Relaxed structures: amorphous SiO2/HfO2 with an oxide layer of 75% Ce and 25% Zr

Each slab has the added oxide between SiO2 below and HfO2 above. Learned potentials melted, quenched and relaxed it. DFT then relaxed only its middle, for up to 12 steps.

A slab (Ce6Hf24O112Si24Zr2), relaxed in r2SCAN:
168
Lattice="10.5 0 0 0 10.5 0 0 0 29" pbc="T T F"
O 8.038 7.598 5.082
O 9.515 9.741 5.105
O 1.297 8.131 5.168
O 1.598 0.231 5.332
O 1.614 5.299 5.285
O 8.597 4.931 5.468
O 2.584 2.646 5.582
O 6.602 9.758 5.561
Si 8.099 9.102 5.712
Si 0.568 9.525 5.665
O 4.185 0.449 6.043
Si 8.619 6.443 6.046
Si 1.216 6.733 6.008
O 0.085 3.268 6.08
Si 1.607 3.85 6.09
Si 2.69 1.112 6.165
O 10.165 6.702 6.448
Si 9.147 3.828 6.543
O 7.977 2.748 6.709
Si 5.559 10.349 6.701
O 2.138 6.81 7.344
O 8.351 9.051 7.324
O 0.426 9.484 7.292
O 6.371 1.012 7.448
O 7.773 6.522 7.419
O 2.039 4.202 7.608
O 2.243 1.185 7.734
O 9.152 0.88 7.909
Si 7.746 1.691 7.905
O 5.19 9.317 7.933
O 9.245 4.48 8.052
Si 9.56 9.828 8.079
Si 2.451 5.575 8.356
Si 8.066 5.465 8.599
O 4.051 5.562 8.602
O 6.657 4.666 8.679
Si 2.369 0.651 9.248
O 7.549 2.234 9.396
O 3.258 9.818 9.41
Si 5.278 4.988 9.503
O 9.658 9.301 9.603
Si 4.896 9.624 9.576
O 1.701 5.844 9.753
O 3.412 1.665 9.912
O 8.316 6.344 9.946
O 0.908 0.636 9.973
O 6.117 0.168 10.116
O 4.732 3.741 10.365
O 5.785 6.065 10.619
Si 7.239 1.251 10.652
Si 10.173 10.348 10.732
O 4.865 8.628 10.873
Si 3.549 2.821 10.968
O 2.095 3.557 10.971
O 8.791 0.723 11.094
Si 1.708 5.101 11.182
Si 7.255 6.419 11.186
O 0.216 5.264 11.749
O 6.805 2.171 11.874
O 7.921 5.195 12.102
O 2.874 5.691 12.157
O 7.086 7.649 12.189
O 0.178 9.848 12.159
O 3.815 2.229 12.445
Si 9.496 5.19 12.791
Zr 5.265 8.297 12.803
O 5.288 4.639 13.036
Hf 6.993 3.6 13.263
O 9.249 3.675 13.302
Si 3.816 5.154 13.405
O 1.36 1.979 13.5
Ce 9.809 1.457 13.579
O 5.625 9.899 13.641
Si 2.906 2.346 13.816
O 9.563 6.422 13.786
Ce 0.471 8.643 14.129
O 3.033 3.959 14.18
O 4.014 6.631 14.169
O 2.5 9.088 14.204
O 9.132 10.145 14.335
O 7.648 1.996 14.425
O 3.444 1.359 14.965
O 7.264 4.503 15.078
O 6.942 8.136 15.225
Ce 7.075 10.31 15.449
O 9.967 2.06 15.786
Ce 8.15 6.542 15.814
Si 3.584 6.609 15.842
O 9.98 7.93 15.791
Hf 3.097 10.097 15.911
O 2.089 6.034 15.992
Hf 8.193 3.069 16.229
O 0.993 10.047 16.179
O 9.473 4.73 16.431
O 4.729 5.598 16.381
O 3.807 8.09 16.469
O 5.041 10.177 16.743
O 6.817 1.654 16.764
O 8.678 10.124 17.217
Hf 0.555 1.543 17.394
O 2.625 0.811 17.648
Ce 0.566 5.461 17.624
Hf 10.24 8.82 17.652
O 7.17 3.984 17.839
O 6.766 6.981 17.82
O 9.258 6.984 17.823
O 1.406 3.34 17.903
O 1.339 7.484 18.097
Zr 5.532 5.237 18.156
Ce 5.244 1.535 18.274
Hf 5.391 8.55 18.292
O 9.216 2.198 18.435
O 4.296 3.693 18.529
O 0.297 0.053 18.715
O 6.514 10.243 18.69
O 4.385 6.706 18.936
Hf 8.343 0.257 19.213
O 3.721 9.15 19.206
O 9.045 8.851 19.499
Hf 2.292 0.081 19.614
Hf 2.624 3.352 19.59
Hf 8.165 3.672 19.608
O 9.389 5.21 19.586
Hf 8.063 7.03 19.56
Hf 2.626 7.295 19.632
O 1.887 5.31 19.831
O 3.847 1.569 19.86
O 7.015 1.88 19.963
O 6.733 5.243 20.038
O 6.466 8.265 20.046
O 1.334 1.874 20.119
O 1.427 8.823 20.21
O 2.656 0.031 21.717
O 7.907 0.03 21.721
O 2.654 3.531 21.719
O 7.906 3.53 21.723
O 2.657 7.031 21.716
O 7.908 7.029 21.721
O 0.128 0.03 21.909
O 5.379 0.031 21.913
O 0.127 3.531 21.914
O 5.376 3.528 21.913
O 0.128 7.031 21.913
O 5.381 7.029 21.912
Hf 1.242 1.782 22.2
Hf 6.494 1.781 22.206
Hf 1.242 5.282 22.2
Hf 6.493 5.279 22.204
Hf 1.244 8.781 22.198
Hf 6.495 8.78 22.203
Hf 3.907 0.029 23.303
Hf 9.159 0.029 23.304
Hf 3.905 3.528 23.304
Hf 9.157 3.53 23.307
Hf 3.907 7.029 23.3
Hf 9.157 7.03 23.306
O 2.611 1.782 23.675
O 5.053 1.779 23.73
O 7.863 1.782 23.68
O 10.305 1.779 23.727
O 2.61 5.285 23.674
O 5.051 5.278 23.726
O 7.861 5.282 23.679
O 10.304 5.281 23.728
O 2.612 8.784 23.673
O 5.053 8.779 23.726
O 7.862 8.783 23.678
O 10.305 8.78 23.726

A slab (Ce6Hf24O112Si24Zr2), relaxed in r2SCAN:
168
Lattice="10.5 0 0 0 10.5 0 0 0 29" pbc="T T F"
O 6.117 7.909 5.126
O 3.55 8.438 5.065
O 8.722 7.001 5.297
O 0.806 8.001 5.259
O 2.307 5.9 5.506
O 5.354 0.035 5.724
Si 2.321 7.546 5.687
O 6.654 5.325 5.767
Si 4.986 8.916 5.751
Si 7.18 6.887 5.857
O 6.625 2.439 6.128
Si 10.06 7.42 6.163
Si 6.469 0.862 6.649
O 7.717 10.283 6.592
O 0.992 3.598 6.7
Si 6.401 3.985 6.709
Si 1.484 5.181 6.754
O 0.138 6.085 6.924
O 9.618 8.591 7.215
O 4.889 4.062 7.279
O 7.299 7.582 7.342
O 2.421 7.739 7.301
O 4.834 8.659 7.357
Si 8.091 9.01 7.58
O 7.447 4.266 7.909
Si 1.266 2.675 8.034
O 2.571 5.163 7.98
O 0.709 1.144 8.147
O 2.777 10.134 8.144
O 2.889 2.609 8.226
Si 3.432 8.661 8.152
O 6.251 1.048 8.273
Si 3.678 4.028 8.346
O 7.936 9.716 9.039
Si 1.5 0.065 9.063
O 8.658 1.924 9.068
O 0.53 3.332 9.313
Si 7.483 0.78 9.363
Si 7.499 4.766 9.41
O 6.847 6.231 9.593
O 3.654 8.222 9.704
O 0.661 9.317 9.719
Si 9.567 3.018 9.898
O 4.164 4.276 9.876
O 9.002 4.576 9.904
O 2.01 0.935 10.317
O 6.661 3.766 10.422
O 7.05 0.958 10.91
Si 5.212 4.175 11.089
Si 6.557 6.793 11.082
O 5.772 8.242 11.216
Si 4.087 8.548 11.251
Si 0.179 8.912 11.269
O 9.456 2.568 11.434
O 0.296 7.32 11.639
O 9.174 9.396 11.566
O 5.513 5.673 11.735
O 3.694 10.092 11.673
Si 2.261 0.44 11.832
O 7.919 6.954 11.888
O 1.175 9.802 12.244
O 5.021 3.117 12.265
O 3.557 7.479 12.318
Ce 7.653 2.345 12.499
O 1.96 1.869 12.603
Zr 10.202 5.918 12.944
Ce 7.609 8.959 12.96
O 0.781 4.231 13.127
O 7.936 0.585 13.495
O 8.5 4.772 13.462
Si 0.943 2.673 13.612
O 5.119 9.162 13.872
O 10.049 1.941 13.954
Ce 4.741 6.761 14.036
O 3.172 0.562 14.333
O 6.908 7.414 14.332
O 9.535 8.864 14.393
Ce 4.332 2.991 14.456
O 6.046 4.642 14.506
O 0.658 6.618 14.521
O 3.404 5.061 14.562
Si 3.843 9.64 14.674
O 5.922 1.735 14.783
Si 7.631 4.76 14.845
Hf 9.297 0.341 15.009
O 2.849 8.372 15.029
O 1.8 2.782 15.055
O 0.69 10.401 15.46
O 8.099 3.371 15.59
Hf 0.587 8.283 15.743
O 7.479 9.746 15.681
Zr 1.711 5.01 15.833
O 7.978 5.9 15.912
O 5.199 7.387 16.227
Hf 2.259 0.882 16.267
O 10.373 4.832 16.305
O 4.114 10.014 16.311
Hf 7.213 7.81 16.395
O 3.946 2.171 16.633
Ce 6.061 0.662 16.701
O 8.896 1.244 16.777
O 9.54 7.699 16.922
O 1.962 6.865 16.995
Si 8.393 2.744 17.052
Hf 3.636 8.102 17.314
O 1.765 9.444 17.413
O 2.63 4.445 17.532
O 6.914 2.562 17.734
Hf 9.281 5.748 17.697
O 1.565 1.93 17.823
O 6.318 9.302 17.924
O 9.225 3.534 18.184
O 7.291 6.434 18.186
Hf 3.362 2.774 18.657
O 4.155 6.614 18.658
O 4.865 1.32 18.944
O 3.8 9.352 18.939
O 0.193 5.859 18.998
Hf 2.133 5.866 19.067
O 4.851 4.017 19.272
O 10.457 0.293 19.448
Hf 1.752 9.68 19.413
Ce 0.209 2.232 19.614
Hf 5.928 5.976 19.558
Hf 6.303 2.613 19.679
Hf 5.625 9.685 19.792
O 2.142 4.004 19.978
O 1.973 7.774 20
O 7.075 0.74 20.088
O 2.349 1.03 20.057
O 7.249 4.37 20.084
O 6.266 7.844 20.213
O 3.801 2.553 21.679
O 9.05 2.55 21.677
O 3.802 6.042 21.677
O 9.05 6.047 21.677
O 3.804 9.543 21.673
O 9.056 9.545 21.677
O 1.271 2.546 21.868
O 6.521 2.547 21.871
O 1.272 6.044 21.868
O 6.523 6.045 21.874
O 1.276 9.546 21.875
O 6.527 9.544 21.866
Hf 2.388 0.797 22.158
Hf 7.639 0.797 22.154
Hf 2.391 4.296 22.16
Hf 7.64 4.296 22.16
Hf 2.391 7.794 22.155
Hf 7.643 7.795 22.159
Hf 5.053 2.545 23.264
Hf 10.302 2.546 23.262
Hf 5.053 6.043 23.265
Hf 10.304 6.045 23.263
Hf 5.056 9.543 23.257
Hf 10.303 9.544 23.264
O 3.756 0.798 23.629
O 9.004 0.799 23.63
O 3.758 4.303 23.638
O 9.008 4.303 23.635
O 3.76 7.796 23.628
O 9.01 7.797 23.634
O 0.947 0.797 23.687
O 6.198 0.792 23.678
O 0.951 4.293 23.685
O 6.202 4.292 23.689
O 0.953 7.793 23.685
O 6.203 7.797 23.686

A slab (Ce6Hf24O112Si24Zr2), relaxed in r2SCAN:
168
Lattice="10.5 0 0 0 10.5 0 0 0 30" pbc="T T F"
O 10.174 3.996 5.442
O 0.719 6.55 5.51
O 10.313 9.225 5.603
O 7.575 3.194 5.744
O 9.475 1.37 5.834
O 2.319 4.42 5.821
O 6.128 1.006 5.92
O 4.923 3.544 6.095
Si 0.816 5 6.075
Si 9.132 2.937 6.151
Si 0.765 8.012 6.214
O 2.261 8.677 6.274
Si 6.217 2.586 6.421
O 4.152 6.164 6.363
Si 10.264 0.127 6.487
O 5.412 8.695 6.497
Si 3.755 4.588 6.594
O 3.888 0.28 6.674
O 1.303 0.606 6.703
Si 5.433 10.312 6.815
Si 2.505 10.096 7.076
Si 4.936 7.294 7.239
O 0.504 5.069 7.673
O 6.242 6.45 7.687
O 9.269 3.171 7.755
O 0.287 7.834 7.758
O 6.409 2.52 8.047
O 9.679 10.195 7.95
O 8.171 8.088 8.108
O 3.454 4.271 8.157
O 6.099 10.469 8.297
Si 9.75 4.507 8.54
O 4.032 7.667 8.544
Si 9.619 8.668 8.508
O 8.523 5.543 8.666
Si 7.463 6.754 8.679
O 2.544 9.824 8.668
Si 6.594 1.3 9.108
Si 3.397 8.748 9.536
Si 3.543 4.356 9.769
O 5.269 1.445 10.087
O 7.8 1.488 10.147
O 10.221 4.072 10.051
O 6.819 7.118 10.098
O 9.76 8.814 10.11
O 5.074 4.457 10.31
O 2.667 5.616 10.252
O 4.661 9.395 10.294
O 2.829 3.095 10.457
O 2.507 8.125 10.712
Si 4.504 0.344 10.96
O 2.904 0.606 11.056
O 0.394 6.731 11.061
Si 1.988 6.676 11.227
Si 9.957 7.973 11.468
Si 2.373 2.046 11.579
O 0.75 2.101 11.644
Si 10.319 3.471 11.57
Si 7.643 1.958 11.741
Si 7.088 6.977 11.67
Si 5.627 4.35 11.857
O 8.613 7.276 11.979
O 6.338 2.896 12.09
O 8.882 2.934 12.066
O 6.812 5.455 12.086
O 5.1 0.288 12.451
O 6.184 8.031 12.513
O 7.762 0.621 12.629
O 0.379 4.419 12.752
O 2.332 6.553 12.794
O 10.364 8.865 12.775
O 4.475 4.832 12.857
O 3.019 2.156 13.056
Ce 4.322 6.984 13.609
Hf 6.619 9.798 13.651
Zr 4.011 0.798 14.202
Si 9.744 8.392 14.267
O 8.208 8.877 14.405
O 10.079 6.846 14.515
O 4.75 9.255 14.465
Ce 0.251 0.981 14.707
Ce 0.878 5.185 14.749
O 2.283 10.408 14.666
O 6.112 1.027 14.817
O 5.194 6.091 15.191
O 1.148 2.771 15.264
O 0.09 9.302 15.329
O 2.58 6.967 15.42
O 3.968 1.977 15.932
O 9.316 1.274 16.193
Ce 6.079 2.449 16.408
Ce 2.174 8.966 16.407
O 2.495 4.557 16.495
O 10.066 4.846 16.497
Hf 3.938 5.941 16.687
O 1.4 0.696 16.968
Hf 2.292 2.628 17.001
O 4.213 7.884 17.256
O 5.218 4.457 17.447
O 6.084 1.115 17.829
O 0.757 8.275 17.828
Ce 10.037 0.901 18.238
O 0.768 2.936 18.315
Hf 9.909 4.431 18.347
O 3.813 2.551 18.744
O 8.602 2.837 18.727
O 3.353 6.041 18.867
O 8.63 6.135 18.881
O 3.328 9.708 18.913
O 8.868 9.451 18.987
Hf 9.984 7.703 19.237
Hf 4.562 7.926 19.19
Zr 4.699 0.763 19.398
Hf 4.602 4.383 19.411
O 0.583 5.71 19.439
O 5.903 9.305 19.621
O 5.769 6.408 19.726
O 0.764 0.322 19.835
O 6.323 4.037 20.32
O 6.355 1.103 20.514
Hf 7.51 5.923 20.543
Hf 7.618 9.784 20.54
Hf 7.749 2.61 20.573
Hf 2.144 6.18 20.572
O 0.895 7.981 20.636
Hf 2.12 9.721 20.596
O 3.435 7.85 20.935
O 8.812 0.889 21.005
O 8.78 4.371 21.048
O 3.379 4.595 21.01
O 8.452 7.813 20.97
O 3.545 0.656 21.058
O 2.263 2.634 22.688
O 7.513 2.636 22.692
O 2.254 6.12 22.69
O 7.504 6.12 22.692
O 2.261 9.624 22.689
O 7.513 9.624 22.69
O 4.788 2.629 22.885
O 10.037 2.626 22.882
O 4.78 6.128 22.891
O 10.03 6.122 22.887
O 4.783 9.625 22.886
O 10.037 9.62 22.879
Hf 3.672 0.878 23.174
Hf 8.924 0.873 23.172
Hf 3.667 4.377 23.177
Hf 8.914 4.372 23.178
Hf 3.667 7.875 23.178
Hf 8.918 7.871 23.175
Hf 1.004 2.625 24.27
Hf 6.255 2.628 24.275
Hf 0.999 6.12 24.274
Hf 6.25 6.125 24.278
Hf 1.003 9.621 24.27
Hf 6.253 9.625 24.272
O 2.295 0.877 24.639
O 7.546 0.877 24.639
O 2.291 4.374 24.648
O 2.291 7.873 24.645
O 7.543 7.873 24.643
O 5.106 0.876 24.7
O 10.356 0.871 24.697
O 5.099 4.376 24.706
O 7.54 4.376 24.653
O 10.349 4.372 24.704
O 5.102 7.88 24.707
O 10.352 7.874 24.702

A slab (Ce6Hf24O112Si24Zr2), relaxed in r2SCAN:
168
Lattice="10.5 0 0 0 10.5 0 0 0 30" pbc="T T F"
O 3.506 0.895 5.497
O 6.03 0.002 5.624
O 0.724 1.404 5.647
O 8.492 1.073 5.725
O 3.828 8.836 5.936
Si 4.524 10.298 6.16
Si 2.151 1.126 6.38
Si 9.848 1.529 6.504
O 1.508 7.546 6.497
Si 7.138 0.727 6.57
O 4.62 3.964 6.609
O 7.426 4.479 6.553
O 1.972 4.996 6.706
O 9.909 5.659 6.787
O 9.697 3.078 6.911
Si 2.565 8.672 6.98
O 6.497 2.115 7.14
O 1.912 10.171 7.101
Si 6.124 3.7 7.212
Si 0.924 6.165 7.171
O 2.488 2.455 7.275
Si 3.104 3.962 7.276
Si 8.919 4.444 7.259
O 4.598 0.019 7.798
O 9.974 0.565 7.817
O 7.571 10.186 7.753
O 3.237 8.404 8.454
Si 8.942 10.105 8.635
O 3.309 4.565 8.741
O 0.801 6.593 8.74
O 6.092 4.233 8.755
O 8.658 4.427 8.877
O 9.435 8.549 8.87
Si 4.135 9.627 9.083
Si 7.284 4.816 9.684
Si 0.016 7.639 9.656
O 2.95 10.398 9.929
O 9.024 0.325 10.091
O 6.768 6.347 10.064
O 5.258 9.416 10.245
Si 3.357 4.391 10.342
O 1.173 8.474 10.329
O 3.934 2.923 10.747
O 0.063 2.492 10.764
O 9.642 6.91 10.8
O 1.845 4.509 10.978
O 4.384 5.47 10.976
Si 2 9.655 11.026
Si 10.043 1.017 11.155
O 6.979 4.34 11.264
Si 5.933 5.73 11.382
O 0.847 0.163 11.489
O 6.968 0.12 11.829
Si 0.958 3.404 11.807
Si 5.452 10.063 11.754
O 4.401 0.763 12.107
Si 3.706 2.231 12.2
Si 9.559 7.331 12.34
O 2.806 9.062 12.269
O 2.108 2.445 12.515
O 9.23 1.001 12.574
O 8.849 8.801 12.615
O 10.328 3.986 12.818
O 5.992 6.405 12.801
Si 8.161 10.324 12.881
O 0.498 7.084 12.998
O 5.444 9.032 13.012
O 8.573 6.309 13.082
O 4.508 3.047 13.343
Zr 8.561 4.407 13.766
O 2.916 6.827 14.242
Ce 6.943 7.628 14.344
Ce 3.581 9.114 14.275
O 6.938 3.157 14.414
Si 1.318 7.116 14.38
O 7.735 10.246 14.434
O 2.87 0.587 14.592
Si 5.32 3.328 14.697
O 1.234 8.664 14.857
O 7.329 5.666 15.145
O 4.756 4.707 15.335
O 9.725 1.497 15.486
O 9.512 4.459 15.46
O 1.002 6.048 15.562
O 5.279 7.804 15.566
O 5.039 2.239 15.898
Ce 10.243 9.941 15.912
O 8.96 8.224 16.07
Ce 2.966 5.448 16.151
Ce 7.305 1.36 16.269
Hf 3.275 1.055 16.427
O 4.657 10.086 16.397
O 1.909 2.96 16.605
Hf 10.323 2.999 16.628
Hf 7.942 5.171 16.938
O 1.77 10.267 17.026
O 8.296 3.119 17.121
O 3.118 7.431 17.233
O 8.444 10.438 17.263
O 6.844 7.052 17.619
Hf 5.058 8.343 17.589
O 9.235 6.253 17.985
Zr 8.438 8.399 18.109
O 0.267 4.341 18.279
O 6.49 4.555 18.272
O 0.089 1.748 18.361
O 6.454 1.652 18.355
O 3.504 1.887 18.436
O 3.393 4.501 18.433
Hf 1.913 8.651 18.423
O 10.412 9.209 18.44
O 6.595 9.309 18.616
O 3.652 9.555 18.694
Hf 1.746 3.094 18.895
Hf 5.148 3.172 18.91
O 4.746 7.064 19.395
O 1.572 6.909 19.513
Hf 10.214 5.716 19.744
Hf 0.03 0.384 19.843
Hf 6.667 0.38 19.945
Ce 6.838 6.131 19.903
Hf 3.294 5.845 19.999
O 8.62 7.383 20.006
Hf 3.481 0.537 20.083
O 1.693 1.678 20.312
O 1.665 9.678 20.334
O 8.621 10.343 20.31
O 5.112 1.845 20.422
O 8.639 4.679 20.442
O 1.618 4.486 20.457
O 5.02 4.567 20.474
O 5.115 9.819 20.617
O 3.36 0.479 22.126
O 6.863 0.48 22.128
O 10.364 0.481 22.122
O 3.351 5.73 22.119
O 6.856 5.729 22.114
O 10.366 5.73 22.118
O 3.363 3.203 22.319
O 6.867 3.204 22.316
O 10.365 3.203 22.321
O 3.358 8.454 22.32
O 6.86 8.454 22.311
O 10.359 8.455 22.314
Hf 1.613 4.321 22.607
Hf 5.113 4.319 22.6
Hf 8.616 4.318 22.603
Hf 1.609 9.571 22.607
Hf 5.11 9.571 22.61
Hf 8.611 9.571 22.606
Hf 3.364 1.734 23.71
Hf 6.865 1.736 23.71
Hf 10.365 1.732 23.71
Hf 3.356 6.981 23.704
Hf 6.858 6.984 23.699
Hf 10.359 6.985 23.703
O 1.612 0.44 24.082
O 5.113 0.441 24.083
O 8.618 0.441 24.08
O 1.616 2.883 24.137
O 5.117 2.883 24.13
O 8.614 2.884 24.137
O 1.61 5.691 24.08
O 5.106 5.69 24.069
O 8.609 5.693 24.07
O 1.605 8.134 24.133
O 5.111 8.131 24.132
O 8.606 8.133 24.131

A slab (Ce6Hf24O112Si24Zr2), relaxed in r2SCAN:
168
Lattice="10.5 0 0 0 10.5 0 0 0 29" pbc="T T F"
O 4.682 3.587 5.122
O 3.889 1.062 5.207
O 7.399 4.626 5.234
O 5.248 6.187 5.2
O 4.439 8.883 5.297
O 0.279 1.008 5.639
O 2.062 2.992 5.559
Si 5.783 4.693 5.618
Si 3.622 2.554 5.846
O 9.86 3.636 5.811
O 8.658 9.953 5.895
O 9.553 6.292 5.969
Si 5.192 7.603 5.995
Si 4.602 10.347 6.004
Si 0.587 2.57 6.131
Si 8.778 4.847 6.135
O 6.201 0.14 6.171
O 6.732 8.081 6.272
O 0.325 8.695 6.406
Si 10.162 10.208 6.436
Si 7.301 9.563 6.674
Si 10.303 7.266 7.06
O 5.727 4.439 7.21
O 4.367 7.405 7.365
O 3.867 2.398 7.465
O 4.069 10.345 7.549
O 0.714 2.523 7.747
O 8.222 4.952 7.682
O 1.017 6.368 7.676
O 10.142 0.188 7.991
O 9.318 7.638 8.304
O 7.586 9.566 8.277
Si 6.739 4.906 8.368
Si 4.22 1.172 8.491
Si 10.347 1.604 8.758
Si 4.479 6.776 8.838
O 5.904 6.076 9.031
O 9.034 2.427 9.117
O 3.174 5.873 9.113
O 5.635 1.287 9.222
Si 1.623 6.385 9.151
Si 8.397 8.571 9.287
O 3.114 1.117 9.639
O 6.92 3.851 9.589
O 1.603 7.878 9.78
O 4.575 8 9.914
O 7.213 7.851 10.105
O 0.619 1.253 10.164
O 0.826 5.441 10.171
Si 8.061 2.956 10.29
O 9.27 9.195 10.52
Si 2.05 0.82 10.797
Si 5.998 1.01 10.787
Si 5.859 8.339 10.86
O 7.462 1.631 10.998
O 5.94 9.944 11.103
Si 1.83 8.265 11.344
O 2.263 9.811 11.333
O 8.781 3.838 11.435
O 3.412 3.958 11.424
O 5.031 1.814 11.792
Zr 1.807 4.981 11.818
O 2.409 1.703 12.109
O 2.768 7.137 12.081
Si 9.428 8.665 12.079
O 0.471 8.182 12.219
Si 3.749 2.627 12.305
O 5.709 7.637 12.295
O 8.547 7.355 12.453
O 0.504 3.762 12.814
Si 9.374 3.612 12.928
O 9.065 9.759 13.21
O 8.993 2.16 13.505
O 2.155 5.397 13.738
O 3.878 3.043 13.849
O 5.381 5.495 13.788
Ce 7.064 6.998 13.892
O 8.803 4.711 13.998
Hf 3.733 6.695 14.044
Ce 8.649 0.586 14.842
O 4.992 8.05 14.798
O 6.538 0.519 14.965
Ce 1.87 3.759 15.071
Ce 5.37 4.043 15.501
O 2.299 7.519 15.457
O 3.712 5.295 15.66
O 3.471 10.253 15.736
O 7.148 5.626 15.801
O 0.201 0.374 15.853
O 0.428 5.444 15.873
O 7.358 8.449 15.854
Zr 5.379 9.716 15.889
O 10.405 2.926 15.955
Hf 8.953 4.437 16.028
O 3.362 2.784 16.233
Hf 1.66 9.546 16.223
O 7.613 2.899 16.255
Si 1.163 6.767 16.455
O 0.194 8.037 16.617
Hf 0.081 1.744 17.633
Ce 7.232 7.195 17.565
O 8.843 5.638 17.717
O 5.258 8.588 17.709
O 5.652 0.623 17.809
O 8.798 0.59 17.776
O 5.511 3.283 17.791
O 2.028 6.143 17.794
O 1.747 0.519 17.855
O 5.322 5.986 17.943
O 2.389 8.698 17.894
Ce 3.606 1.962 18.121
Hf 7.242 2.088 18.189
O 1.462 3.181 18.302
O 9.196 3.061 18.425
Hf 3.761 7.321 18.375
O 7.374 8.779 19.224
Hf 1.95 4.764 19.412
Hf 5.55 9.836 19.446
Hf 5.438 4.621 19.45
Hf 8.807 4.723 19.519
O 0.11 8.78 19.519
Hf 1.837 9.766 19.534
Hf 9.028 9.957 19.517
O 3.685 3.559 19.628
O 7.105 3.458 19.695
O 3.727 0.661 19.889
O 0.17 0.828 19.88
O 7.186 0.757 19.943
O 3.627 6.008 19.937
O 7.193 5.986 19.889
O 3.847 8.642 19.88
O 0.161 5.524 19.953
O 1.936 4.815 21.597
O 5.435 4.814 21.596
O 8.93 4.816 21.599
O 1.946 10.065 21.593
O 5.447 10.064 21.598
O 8.941 10.067 21.594
O 1.938 2.094 21.787
O 5.44 2.093 21.794
O 8.939 2.097 21.79
O 1.94 7.343 21.791
O 5.442 7.344 21.793
O 8.941 7.344 21.792
Hf 0.189 0.982 22.072
Hf 3.689 0.98 22.077
Hf 7.19 0.98 22.08
Hf 0.189 6.23 22.079
Hf 3.69 6.23 22.078
Hf 7.189 6.229 22.081
Hf 1.936 3.566 23.18
Hf 5.436 3.568 23.182
Hf 8.936 3.566 23.183
Hf 1.943 8.818 23.179
Hf 5.444 8.817 23.183
Hf 8.943 8.817 23.18
O 0.192 10.113 23.546
O 0.188 2.419 23.604
O 3.684 2.422 23.602
O 7.188 2.42 23.608
O 0.181 4.862 23.553
O 3.685 4.865 23.554
O 7.179 4.862 23.557
O 0.193 7.671 23.607
O 3.691 7.674 23.602
O 7.194 7.67 23.608
O 3.694 10.116 23.554
O 7.195 10.113 23.556
